Relaxed structures: P63/mmc NbSe2(0001) on Fm-3m NiSi2(111)

9 cells of NbSe2(0001) on 7 of NiSi2(111), with [1-210] along [2-31]; the film is strained by −3.3% and −3.3% in the plane and +2.1% along its normal. The learned potential PET-MAD placed the film on the substrate, for up to three pairs of terminations. DFT then relaxed up to 6 Å on each side of the interface, with the rest of the substrate held and the rest of the film rigid, and the same atoms of each slab alone.

The interface (18 Nb, 28 Ni, 36 Se and 56 Si atoms), relaxed in r2SCAN+rVV10:
138
Lattice="-1.9002 9.8737 0 -7.6007 -6.5824 0 0 0 35.84" pbc="T T F"
Si -7.604 -4.384 6.5
Si -5.704 -1.093 6.5
Si -1.903 -1.093 6.5
Si -7.604 2.198 6.5
Si -3.803 2.198 6.5
Si -5.704 5.489 6.5
Si -1.903 5.489 6.5
Ni -5.704 -3.287 7.26
Ni -7.604 0.004 7.26
Ni -3.804 0.004 7.26
Ni -0.004 0.004 7.26
Ni -5.704 3.296 7.26
Ni -1.904 3.296 7.26
Ni -3.804 6.587 7.26
Si -7.604 -2.189 7.981
Si -3.804 -2.189 7.981
Si -5.704 1.102 7.981
Si -1.903 1.102 7.981
Si -7.604 4.393 7.981
Si -3.804 4.393 7.981
Si -1.903 7.684 7.981
Si -5.703 -3.29 9.548
Si -7.603 0.001 9.548
Si -3.803 0.001 9.548
Si -0.003 0.001 9.548
Si -5.703 3.292 9.548
Si -1.903 3.292 9.548
Si -3.803 6.584 9.548
Ni -7.604 -2.193 10.345
Ni -3.803 -2.193 10.345
Ni -5.703 1.099 10.345
Ni -1.903 1.099 10.345
Ni -7.604 4.39 10.345
Ni -3.803 4.39 10.345
Ni -1.903 7.681 10.345
Si -7.603 -4.387 11.094
Si -5.703 -1.096 11.094
Si -1.902 -1.096 11.094
Si -7.603 2.196 11.094
Si -3.802 2.196 11.094
Si -5.703 5.487 11.094
Si -1.902 5.487 11.094
Si -7.607 -2.197 12.667
Si -3.816 -2.192 12.662
Si -5.702 1.091 12.664
Si -1.902 1.092 12.668
Si -7.604 4.369 12.661
Si -3.79 4.392 12.659
Si -1.9 7.676 12.664
Ni -7.591 -4.402 13.403
Ni -5.719 -1.098 13.432
Ni -1.911 -1.108 13.401
Ni -7.594 2.17 13.431
Ni -3.797 2.201 13.398
Ni -5.7 5.479 13.36
Ni -1.89 5.494 13.431
Si -5.683 -3.307 14.185
Si -3.805 0.004 14.188
Si -5.696 3.296 14.185
Si -1.882 3.284 14.188
Si -3.812 6.565 14.187
Si -1.902 9.85 14.191
Si -7.599 -0.01 14.313
Si -5.704 5.475 15.723
Si -7.584 -4.421 15.793
Si -5.71 -1.11 15.838
Si -1.932 -1.116 15.788
Si -7.597 2.18 15.838
Si -3.795 2.214 15.783
Si -1.903 5.482 15.835
Ni -5.678 -3.329 16.424
Ni -3.804 0.025 16.43
Ni -5.686 3.317 16.423
Ni -1.872 3.271 16.43
Ni -3.839 6.568 16.426
Ni -1.928 9.843 16.434
Ni -7.601 -0.009 16.637
Si -1.897 1.091 17.218
Si -7.557 -2.301 17.273
Si -3.833 -2.185 17.253
Si -5.626 1.176 17.276
Si -7.586 4.343 17.254
Si -3.768 4.405 17.252
Si -2.007 7.687 17.273
Se -6.984 -3.207 19.63
Se -4.428 -1.175 19.605
Se -1.903 1.1 19.623
Se -5.13 2.138 19.637
Se -8.176 3.338 19.616
Se -2.602 4.427 19.609
Se -5.702 5.486 19.571
Se -3.091 7.654 19.627
Se -7.598 -0.001 19.769
Nb -7.573 -5.086 21.29
Nb -5.023 -2.982 21.334
Nb -2.533 -0.769 21.285
Nb -3.196 2.588 21.288
Nb -6.301 3.73 21.336
Nb -3.879 5.847 21.333
Nb -8.288 -1.846 21.385
Nb -5.659 0.325 21.389
Nb -8.868 1.507 21.383
Se -6.97 -3.292 23.03
Se -4.404 -1.139 23.044
Se -1.904 1.094 22.954
Se -5.068 2.19 23.024
Se -8.22 3.333 23.032
Se -2.584 4.381 23.044
Se -3.172 7.68 23.029
Se -7.603 -0.003 23.078
Se -5.702 5.484 23.106
Se -5.714 -4.79 26.079
Se -3.181 -2.596 26.079
Se -6.348 -1.499 26.079
Se -0.647 -0.402 26.079
Se -3.814 0.695 26.079
Se -6.981 1.792 26.079
Se -1.28 2.889 26.079
Se -4.447 3.986 26.079
Se -1.914 6.18 26.079
Nb -7.612 -5.157 27.77
Nb -5.079 -2.963 27.77
Nb -8.246 -1.866 27.77
Nb -2.545 -0.769 27.77
Nb -5.712 0.328 27.77
Nb -8.879 1.425 27.77
Nb -3.178 2.522 27.77
Nb -6.345 3.619 27.77
Nb -3.812 5.814 27.77
Se -5.714 -4.792 29.484
Se -3.181 -2.598 29.484
Se -6.348 -1.501 29.484
Se -0.647 -0.404 29.484
Se -3.814 0.693 29.484
Se -6.981 1.79 29.484
Se -1.28 2.887 29.484
Se -4.447 3.985 29.484
Se -1.914 6.179 29.484

The strained slab of P63/mmc NbSe2(0001) alone (18 Nb and 36 Se atoms), relaxed in r2SCAN+rVV10:
54
Lattice="-1.9002 9.8737 0 -7.6007 -6.5824 0 0 0 23.04" pbc="T T F"
Se -6.967 -3.292 6.637
Se -4.434 -1.098 6.637
Se -7.601 -0.001 6.637
Se -1.9 1.096 6.637
Se -5.067 2.193 6.637
Se -8.234 3.29 6.637
Se -2.534 4.387 6.637
Se -5.701 5.484 6.637
Se -3.167 7.678 6.637
Nb -7.599 -5.122 8.352
Nb -5.066 -2.928 8.352
Nb -8.233 -1.831 8.352
Nb -2.532 -0.734 8.352
Nb -5.699 0.363 8.352
Nb -8.866 1.46 8.352
Nb -3.166 2.557 8.352
Nb -6.332 3.654 8.352
Nb -3.799 5.848 8.352
Se -6.966 -3.292 10.042
Se -4.433 -1.097 10.042
Se -7.6 0 10.042
Se -1.899 1.097 10.042
Se -5.066 2.194 10.042
Se -8.233 3.291 10.042
Se -2.533 4.388 10.042
Se -5.7 5.485 10.042
Se -3.166 7.679 10.042
Se -5.707 -4.75 12.999
Se -3.174 -2.556 12.999
Se -6.341 -1.459 12.999
Se -0.64 -0.362 12.999
Se -3.807 0.736 12.999
Se -6.974 1.833 12.999
Se -1.274 2.93 12.999
Se -4.44 4.027 12.999
Se -1.907 6.221 12.999
Nb -7.605 -5.116 14.689
Nb -5.072 -2.922 14.689
Nb -8.239 -1.825 14.689
Nb -2.538 -0.728 14.689
Nb -5.705 0.369 14.689
Nb -8.872 1.466 14.689
Nb -3.171 2.563 14.689
Nb -6.338 3.66 14.689
Nb -3.805 5.854 14.689
Se -5.707 -4.751 16.403
Se -3.174 -2.557 16.403
Se -6.341 -1.46 16.403
Se -0.64 -0.363 16.403
Se -3.807 0.734 16.403
Se -6.974 1.831 16.403
Se -1.273 2.928 16.403
Se -4.44 4.025 16.403
Se -1.907 6.22 16.403
